Relaxed structures: Pbam Ti9Se2(010) on Pm-3m LaMg(100)

5 cells of Ti9Se2(010) on 8 of LaMg(100), with [101] along [010]; the film is strained by +4.3% and +2.2% in the plane and −3.0% along its normal. The learned potential PET-MAD placed the film on the substrate, for up to three pairs of terminations. DFT then relaxed up to 6 Å on each side of the interface, with the rest of the substrate held and the rest of the film rigid, and the same atoms of each slab alone.

The interface (24 La, 24 Mg, 20 Se and 90 Ti atoms), relaxed in r2SCAN+rVV10:
158
Lattice="7.9269 0 0 0 15.8538 0 0 0 38.4" pbc="T T F"
Mg 1.984 1.974 6.553
Mg 5.947 1.974 6.553
Mg 1.984 5.938 6.553
Mg 5.947 5.938 6.553
Mg 1.984 9.901 6.553
Mg 5.947 9.901 6.553
Mg 1.984 13.865 6.553
Mg 5.947 13.865 6.553
La 0 3.959 8.528
La 3.964 3.959 8.528
La 0 7.923 8.528
La 3.964 7.923 8.528
La 0 11.886 8.528
La 3.964 11.886 8.528
La 0 15.85 8.528
La 3.964 15.85 8.528
Mg 1.984 1.979 10.512
Mg 5.948 1.979 10.512
Mg 1.984 5.942 10.512
Mg 5.948 5.942 10.512
Mg 1.984 9.906 10.512
Mg 5.948 9.906 10.512
Mg 1.984 13.869 10.512
Mg 5.948 13.869 10.512
La 7.888 11.911 12.291
La 3.986 7.969 12.437
La 3.971 11.906 12.438
La 3.916 3.978 12.492
La 0.082 7.741 12.479
La 3.954 15.816 12.542
La 0.041 0.12 12.626
La 7.926 3.958 12.611
Mg 6.234 9.836 14.08
Mg 1.835 10.008 14.251
Mg 1.83 13.702 14.297
Mg 6.062 13.812 14.412
Mg 5.798 6.035 14.483
Mg 5.707 1.973 14.558
Mg 2.225 6.023 14.622
Mg 2.168 2.039 14.724
La 4.696 11.533 16.231
La 0.043 4.223 16.325
La 3.88 8.359 16.351
La 7.705 8.148 16.608
La 7.58 15.748 16.564
La 3.398 15.18 16.717
La 0.668 11.879 16.818
La 4.258 4.132 17.012
Se 1.71 9.372 18.627
Se 6.729 2.932 18.694
Se 3.334 12.64 18.673
Se 0.1 6.106 18.797
Ti 2.659 6.713 18.844
Se 5.252 15.733 18.843
Ti 6.108 13.216 18.925
Ti 1.371 3.617 19.045
Ti 4.391 10.079 19.019
Ti 7.825 0.564 19.224
Ti 5.393 7.391 19.433
Ti 0.972 13.915 19.444
Ti 7.13 10.581 19.464
Ti 2.603 1.098 19.667
Ti 3.77 4.454 19.987
Ti 5.084 1.909 20.498
Ti 6.5 4.893 20.527
Ti 0.191 8.142 20.481
Ti 1.832 11.339 20.477
Ti 3.572 14.496 20.513
Ti 3.082 8.661 20.938
Ti 1.451 5.556 21.088
Ti 4.784 11.84 21.074
Ti 7.877 2.368 21.163
Ti 6.415 15.03 21.152
Ti 5.692 9.276 21.502
Ti 7.36 12.553 21.453
Ti 1.054 15.759 21.592
Ti 2.486 2.985 21.69
Ti 4.186 6.315 21.751
Ti 3.539 0.604 22.426
Ti 0.232 10.137 22.433
Ti 5.069 3.763 22.523
Ti 6.661 6.958 22.535
Ti 1.866 13.291 22.46
Ti 6.289 1.184 22.933
Ti 7.839 4.365 22.938
Ti 1.521 7.538 22.904
Ti 3.104 10.681 22.87
Ti 4.715 13.846 22.914
Ti 0.991 1.853 23.743
Ti 2.577 5.023 23.743
Ti 4.162 8.194 23.743
Ti 5.747 11.365 23.743
Ti 7.333 14.536 23.743
Se 6.496 3.062 24.69
Se 0.154 6.233 24.69
Se 1.74 9.404 24.69
Se 3.325 12.574 24.69
Se 4.91 15.745 24.69
Ti 3.853 2.387 24.829
Ti 5.438 5.558 24.829
Ti 7.024 8.729 24.829
Ti 0.682 11.9 24.829
Ti 2.268 15.07 24.829
Ti 7.03 0.796 26.066
Ti 0.689 3.966 26.066
Ti 2.274 7.137 26.066
Ti 3.859 10.308 26.066
Ti 5.445 13.479 26.066
Se 1.74 1.476 26.208
Se 3.326 4.647 26.208
Se 4.911 7.818 26.208
Se 6.496 10.989 26.208
Se 0.155 14.16 26.208
Ti 4.16 0.275 27.152
Ti 5.745 3.445 27.152
Ti 7.331 6.616 27.152
Ti 0.989 9.787 27.152
Ti 2.574 12.958 27.152
Ti 3.095 2.782 27.958
Ti 4.681 5.952 27.958
Ti 6.266 9.123 27.958
Ti 7.851 12.294 27.958
Ti 1.51 15.465 27.958
Ti 0.289 2.2 28.378
Ti 1.874 5.371 28.378
Ti 3.459 8.541 28.378
Ti 5.045 11.712 28.378
Ti 6.63 14.883 28.378
Ti 5.704 1.476 29.25
Ti 7.289 4.647 29.25
Ti 0.948 7.817 29.25
Ti 2.533 10.988 29.25
Ti 4.119 14.159 29.25
Ti 3.142 0.777 29.841
Ti 4.728 3.947 29.841
Ti 6.313 7.118 29.841
Ti 7.899 10.289 29.841
Ti 1.557 13.46 29.841
Ti 0.259 0.238 30.374
Ti 1.845 3.409 30.374
Ti 3.43 6.58 30.374
Ti 5.016 9.751 30.374
Ti 6.601 12.921 30.374
Ti 7.11 2.756 31.12
Ti 0.769 5.927 31.12
Ti 2.354 9.098 31.12
Ti 3.94 12.268 31.12
Ti 5.525 15.439 31.12
Ti 4.358 2.151 31.813
Ti 5.943 5.322 31.813
Ti 7.529 8.492 31.813
Ti 1.187 11.663 31.813
Ti 2.772 14.834 31.813
Se 1.782 1.457 32.076
Se 3.368 4.628 32.076
Se 4.953 7.798 32.076
Se 6.538 10.969 32.076
Se 0.197 14.14 32.076

The strained slab of Pbam Ti9Se2(010) alone (20 Se and 90 Ti atoms), relaxed in r2SCAN+rVV10:
110
Lattice="7.9269 0 0 0 15.8538 0 0 0 26.88" pbc="T T F"
Se 6.722 2.925 6.721
Se 0.38 6.096 6.721
Se 1.965 9.267 6.721
Se 3.55 12.437 6.721
Se 5.136 15.608 6.721
Ti 7.701 0.453 7.099
Ti 1.36 3.624 7.099
Ti 2.945 6.795 7.099
Ti 4.53 9.966 7.099
Ti 6.115 13.137 7.099
Ti 2.559 1.04 7.685
Ti 4.144 4.212 7.686
Ti 5.73 7.382 7.685
Ti 7.315 10.552 7.684
Ti 0.974 13.724 7.684
Ti 5.138 1.735 8.475
Ti 6.723 4.905 8.475
Ti 0.382 8.076 8.475
Ti 1.967 11.247 8.475
Ti 3.553 14.418 8.475
Ti 0.023 2.31 9.12
Ti 1.608 5.481 9.12
Ti 3.193 8.652 9.12
Ti 4.779 11.823 9.12
Ti 6.364 14.994 9.12
Ti 2.585 3.009 9.542
Ti 4.17 6.181 9.542
Ti 5.755 9.351 9.542
Ti 7.341 12.522 9.541
Ti 0.999 15.693 9.542
Ti 3.491 0.579 10.397
Ti 5.077 3.75 10.397
Ti 6.662 6.921 10.397
Ti 0.32 10.092 10.397
Ti 1.905 13.262 10.397
Ti 6.306 1.146 10.923
Ti 7.891 4.317 10.923
Ti 1.549 7.488 10.923
Ti 3.135 10.658 10.923
Ti 4.72 13.829 10.923
Ti 0.997 1.827 11.734
Ti 2.583 4.997 11.734
Ti 4.168 8.168 11.734
Ti 5.754 11.339 11.734
Ti 7.339 14.509 11.734
Se 6.502 3.036 12.681
Se 0.161 6.207 12.681
Se 1.746 9.378 12.681
Se 3.331 12.548 12.681
Se 4.917 15.719 12.681
Ti 3.859 2.361 12.82
Ti 5.445 5.532 12.82
Ti 7.03 8.703 12.82
Ti 0.688 11.874 12.82
Ti 2.274 15.044 12.82
Ti 7.036 0.769 14.056
Ti 0.695 3.94 14.056
Ti 2.28 7.111 14.056
Ti 3.865 10.282 14.056
Ti 5.451 13.452 14.056
Se 1.746 1.45 14.198
Se 3.332 4.621 14.198
Se 4.917 7.792 14.198
Se 6.503 10.963 14.198
Se 0.161 14.133 14.198
Ti 4.166 0.248 15.142
Ti 5.751 3.419 15.142
Ti 7.337 6.59 15.142
Ti 0.995 9.761 15.142
Ti 2.581 12.931 15.142
Ti 3.101 2.755 15.949
Ti 4.687 5.926 15.949
Ti 6.272 9.097 15.949
Ti 7.858 12.268 15.949
Ti 1.516 15.438 15.949
Ti 0.295 2.174 16.368
Ti 1.88 5.345 16.368
Ti 3.466 8.515 16.368
Ti 5.051 11.686 16.368
Ti 6.636 14.857 16.368
Ti 5.71 1.45 17.24
Ti 7.296 4.62 17.24
Ti 0.954 7.791 17.24
Ti 2.539 10.962 17.24
Ti 4.125 14.133 17.24
Ti 3.149 0.75 17.832
Ti 4.734 3.921 17.832
Ti 6.319 7.092 17.832
Ti 7.905 10.263 17.832
Ti 1.563 13.434 17.832
Ti 0.266 0.212 18.365
Ti 1.851 3.383 18.365
Ti 3.436 6.554 18.365
Ti 5.022 9.725 18.365
Ti 6.607 12.895 18.365
Ti 7.117 2.73 19.111
Ti 0.775 5.901 19.111
Ti 2.361 9.071 19.111
Ti 3.946 12.242 19.111
Ti 5.531 15.413 19.111
Ti 4.364 2.125 19.804
Ti 5.949 5.295 19.804
Ti 7.535 8.466 19.804
Ti 1.193 11.637 19.804
Ti 2.779 14.808 19.804
Se 1.788 1.431 20.067
Se 3.374 4.601 20.067
Se 4.959 7.772 20.067
Se 6.544 10.943 20.067
Se 0.203 14.114 20.067

The interface (24 La, 24 Mg, 20 Se and 90 Ti atoms), relaxed in r2SCAN+rVV10:
158
Lattice="7.9269 0 0 0 15.8538 0 0 0 38.4" pbc="T T F"
La 3.96 3.962 7.009
La 7.923 3.962 7.009
La 3.96 7.925 7.009
La 7.923 7.925 7.009
La 3.96 11.889 7.009
La 7.923 11.889 7.009
La 3.96 15.852 7.009
La 7.923 15.852 7.009
Mg 1.98 1.981 8.853
Mg 5.944 1.981 8.853
Mg 1.98 5.944 8.853
Mg 5.944 5.944 8.853
Mg 1.98 9.908 8.853
Mg 5.944 9.908 8.853
Mg 1.98 13.871 8.853
Mg 5.944 13.871 8.853
La 3.959 0.001 10.821
La 7.922 0.001 10.821
La 3.959 3.964 10.821
La 7.922 3.964 10.821
La 3.959 7.928 10.821
La 7.922 7.928 10.821
La 3.959 11.891 10.821
La 7.922 11.891 10.821
Mg 6.095 2.002 12.476
Mg 5.923 13.824 12.609
Mg 2.004 13.855 12.57
Mg 1.784 2.136 12.714
Mg 1.801 9.768 13.132
Mg 1.79 5.949 13.208
Mg 6.107 6.13 13.199
Mg 6.081 9.762 13.18
La 3.994 0.068 14.036
La 7.925 0.075 14.375
La 4.109 3.651 14.378
La 0.033 12.363 14.655
La 3.877 12.019 14.893
La 7.444 3.399 15.247
La 3.88 8.021 15.486
La 0.139 7.721 15.982
Mg 5.949 14.243 16.233
Mg 2.181 1.789 16.371
Mg 2.231 4.963 16.397
Mg 6.262 10.369 16.42
Mg 2.214 14.519 16.675
Mg 5.061 1.356 16.815
Mg 5.355 5.451 16.827
Mg 1.422 10.945 17.008
Se 6.812 2.55 18.334
Se 0.379 5.715 18.304
Se 2.081 8.753 18.304
Se 3.625 12.046 18.269
Ti 7.92 0.062 18.404
Se 5.252 15.134 18.533
Ti 4.642 9.571 18.623
Ti 6.287 12.503 18.563
Ti 1.402 3.21 18.69
Ti 3.145 6.345 18.653
Ti 4.132 3.575 18.798
Ti 2.753 0.714 19.008
Ti 5.941 7.174 19.032
Ti 7.418 9.953 19.054
Ti 1.043 13.245 19.117
Ti 6.725 4.513 20.047
Ti 5.297 1.329 20.112
Ti 0.527 7.607 20.122
Ti 2.07 10.79 20.096
Ti 3.632 13.965 20.111
Ti 0.22 1.83 20.683
Ti 1.802 5.022 20.696
Ti 3.395 8.172 20.708
Ti 4.923 11.369 20.715
Ti 6.603 14.488 20.677
Ti 1.223 15.241 21.014
Ti 2.806 2.549 21.088
Ti 4.372 5.683 21.059
Ti 5.937 8.907 21.112
Ti 7.519 11.981 21.063
Ti 6.786 6.463 22.05
Ti 2.036 12.816 22.02
Ti 3.623 0.124 22.07
Ti 5.215 3.328 22.099
Ti 0.476 9.629 22.065
Ti 6.487 0.686 22.491
Ti 0.123 3.861 22.451
Ti 1.729 7.021 22.495
Ti 3.298 10.198 22.492
Ti 4.899 13.376 22.496
Ti 1.186 1.357 23.309
Ti 2.772 4.528 23.309
Ti 4.357 7.699 23.309
Ti 5.942 10.869 23.309
Ti 7.528 14.04 23.309
Se 6.691 2.567 24.256
Se 0.349 5.738 24.256
Se 1.935 8.908 24.256
Se 3.52 12.079 24.256
Se 5.106 15.25 24.256
Ti 4.048 1.892 24.395
Ti 5.633 5.063 24.395
Ti 7.219 8.234 24.395
Ti 0.877 11.404 24.395
Ti 2.462 14.575 24.395
Ti 7.225 0.3 25.631
Ti 0.883 3.471 25.631
Ti 2.469 6.642 25.631
Ti 4.054 9.812 25.631
Ti 5.64 12.983 25.631
Se 1.935 0.981 25.774
Se 3.52 4.152 25.774
Se 5.106 7.323 25.774
Se 6.691 10.493 25.774
Se 0.35 13.664 25.774
Ti 5.94 2.95 26.717
Ti 7.526 6.121 26.717
Ti 1.184 9.291 26.717
Ti 2.769 12.462 26.717
Ti 4.355 15.633 26.717
Ti 3.29 2.286 27.524
Ti 4.876 5.457 27.524
Ti 6.461 8.628 27.524
Ti 0.119 11.798 27.524
Ti 1.705 14.969 27.524
Ti 0.484 1.704 27.944
Ti 2.069 4.875 27.944
Ti 3.654 8.046 27.944
Ti 5.24 11.217 27.944
Ti 6.825 14.388 27.944
Ti 5.899 0.98 28.816
Ti 7.484 4.151 28.816
Ti 1.143 7.322 28.816
Ti 2.728 10.493 28.816
Ti 4.314 13.663 28.816
Ti 3.337 0.281 29.407
Ti 4.923 3.452 29.407
Ti 6.508 6.623 29.407
Ti 0.167 9.794 29.407
Ti 1.752 12.964 29.407
Ti 2.04 2.914 29.94
Ti 3.625 6.085 29.94
Ti 5.211 9.255 29.94
Ti 6.796 12.426 29.94
Ti 0.454 15.597 29.94
Ti 7.305 2.261 30.686
Ti 0.964 5.431 30.686
Ti 2.549 8.602 30.686
Ti 4.135 11.773 30.686
Ti 5.72 14.944 30.686
Ti 4.553 1.655 31.379
Ti 6.138 4.826 31.379
Ti 7.723 7.997 31.379
Ti 1.382 11.168 31.379
Ti 2.967 14.338 31.379
Se 1.977 0.962 31.642
Se 3.562 4.132 31.642
Se 5.148 7.303 31.642
Se 6.733 10.474 31.642
Se 0.392 13.644 31.642
